Relaxed structures: Si0.71875Ge0.28125/Si0.75Ge0.25 on Si(001)

Each layer is strained to the substrate's lattice, and an alloy is one quasirandom cell.

A superlattice of the two layers (Ge22Si74), relaxed in r2SCAN:
96
Lattice="7.682 0 0 0 7.682 0 0 0 33.1301" pbc="T T T"
Ge 3.825 0.007 0.691
Si 3.836 3.832 0.668
Si 0.005 3.855 0.693
Si 0.017 7.667 0.715
Si 1.924 3.837 2.045
Si 5.758 3.82 2.031
Si 1.901 0.002 2.108
Si 5.782 0.021 2.06
Si 1.918 1.942 3.435
Si 5.766 1.927 3.43
Si 1.921 5.739 3.43
Ge 5.762 5.755 3.435
Si 3.838 1.947 4.791
Si 0.004 1.951 4.796
Si 0.03 5.731 4.813
Si 3.812 5.735 4.807
Ge 0.041 0.003 6.185
Si 3.854 3.842 6.179
Si 7.671 3.838 6.185
Ge 3.801 7.681 6.178
Si 5.762 3.847 7.541
Si 1.925 -0.001 7.641
Ge 1.921 3.842 7.591
Ge 5.758 7.677 7.591
Si 1.942 1.91 8.988
Ge 5.739 1.962 8.985
Ge 5.765 5.719 9.009
Si 1.918 5.772 9.01
Ge 0.03 1.927 10.4
Si 3.812 1.952 10.379
Si 3.817 5.731 10.384
Si 0.024 5.754 10.404
Ge 3.838 0.002 11.756
Si 3.822 3.84 11.771
Si 0.017 3.862 11.791
Si 0.002 7.66 11.777
Si 5.783 0.02 13.141
Si 5.759 3.822 13.116
Si 1.921 3.847 13.162
Si 1.899 7.677 13.153
Si 1.914 1.914 14.504
Si 5.767 1.926 14.51
Si 1.918 5.769 14.521
Ge 5.763 5.757 14.52
Si 0.007 1.919 15.879
Si 3.833 1.916 15.864
Si 0.026 5.764 15.91
Si 3.814 5.768 15.895
Si 3.835 0.005 17.244
Si 0.034 3.833 17.242
Si 3.806 3.837 17.223
Si 0.005 0.009 17.264
Si 1.93 0.003 18.626
Si 5.75 0.018 18.606
Si 1.927 3.838 18.63
Ge 5.755 3.822 18.595
Si 1.95 1.918 19.984
Si 5.729 1.901 19.991
Si 1.927 5.765 19.997
Ge 5.755 5.783 20.026
Ge 7.68 1.911 21.35
Si 3.84 1.935 21.376
Si 3.808 5.745 21.403
Si 0.032 5.77 21.381
Ge 3.839 0.006 22.79
Si 3.817 3.833 22.761
Ge 0.024 3.858 22.782
Ge 0.001 7.664 22.813
Si 1.926 0.025 24.195
Si 1.949 3.816 24.172
Ge 5.73 3.845 24.192
Si 5.755 7.679 24.215
Si 1.926 1.92 25.557
Si 5.757 1.9 25.585
Ge 1.929 5.761 25.562
Si 5.753 5.782 25.592
Si 0.011 1.917 26.926
Si 3.831 1.914 26.939
Si 3.858 5.769 26.965
Si 7.666 5.766 26.952
Si 0.005 0.008 28.312
Si 3.835 0.004 28.32
Si 0.023 3.835 28.285
Si 3.818 3.839 28.292
Si 5.761 0.025 29.667
Si 1.918 3.847 29.672
Ge 5.765 3.814 29.665
Si 1.921 7.677 29.687
Si 1.938 1.925 31.025
Si 5.743 1.896 31.064
Si 1.915 5.758 31.059
Ge 5.768 5.787 31.081
Ge 0.012 1.914 32.436
Si 3.829 1.937 32.411
Si 3.813 5.744 32.44
Si 0.029 5.767 32.467
